Relaxed structures from a DFT study of the gas-phase ligand exchange WF6 + AlCl3 → WClF5 + AlCl2F

They can include metastable forms and fragments. Learned potentials proposed many of the starting structures.

A free molecule (6 F and 1 W atoms, singlet), relaxed in ωB97X-D3(BJ):
7
pbc="F F F"
W 0 0 0
F 1.708 -0.212 0.638
F 0.173 1.822 0.14
F -0.649 -0.071 1.715
F -1.708 0.211 -0.637
F 0.649 0.07 -1.715
F -0.173 -1.821 -0.14

A free molecule (1 Cl, 5 F and 1 W atoms, singlet), relaxed in ωB97X-D3(BJ):
7
pbc="F F F"
W -0.003 -0.028 -0.022
Cl 0.177 1.749 1.359
F -1.392 0.763 -0.925
F -1.199 -0.838 1.112
F 1.381 -0.883 0.83
F -0.151 -1.48 -1.15
F 1.187 0.718 -1.204

The products' complex (1 Al, 3 Cl, 6 F and 1 W atoms, singlet), relaxed in ωB97X-D3(BJ):
11
pbc="F F F"
W -1.195 -0.101 0.08
F -1.629 -1.337 -1.207
F -0.644 -1.506 1.114
F -1.615 0.763 1.645
F 0.615 -0.672 -0.95
F 0.623 0.708 0.915
F -3.028 -0.045 0.048
Al 1.953 0.112 -0.093
Cl -0.995 1.688 -1.238
Cl 2.776 1.643 -1.227
Cl 3.139 -1.255 0.914

The reactants' complex (1 Al, 3 Cl, 6 F and 1 W atoms, singlet), relaxed in ωB97X-D3(BJ):
11
pbc="F F F"
W -0.782 0.128 -1.207
F -0.65 1.864 -1.754
F -2.209 0.582 -0.169
F -0.814 -1.558 -0.53
F 0.742 -0.259 -2.125
F -1.838 -0.323 -2.605
F 0.346 0.635 0.279
Al 1.209 -0.157 1.851
Cl -0.535 -0.824 2.797
Cl 2.341 -1.592 0.828
Cl 2.19 1.505 2.635

An intermediate (1 Al, 3 Cl, 6 F and 1 W atoms, singlet), relaxed in ωB97X-D3(BJ):
11
pbc="F F F"
W 0.485 1.13 0.28
F 2.017 0.128 0.252
F 0.6 2.884 0.816
F 0.64 0.985 2.102
F -1.305 1.405 0.07
F 1.227 1.97 -1.178
F -0.329 -0.747 0.852
Al -0.815 -1.869 -0.436
Cl -2.882 -2.01 -0.527
Cl 0.389 -3.557 -0.418
Cl -0.027 -0.318 -1.813
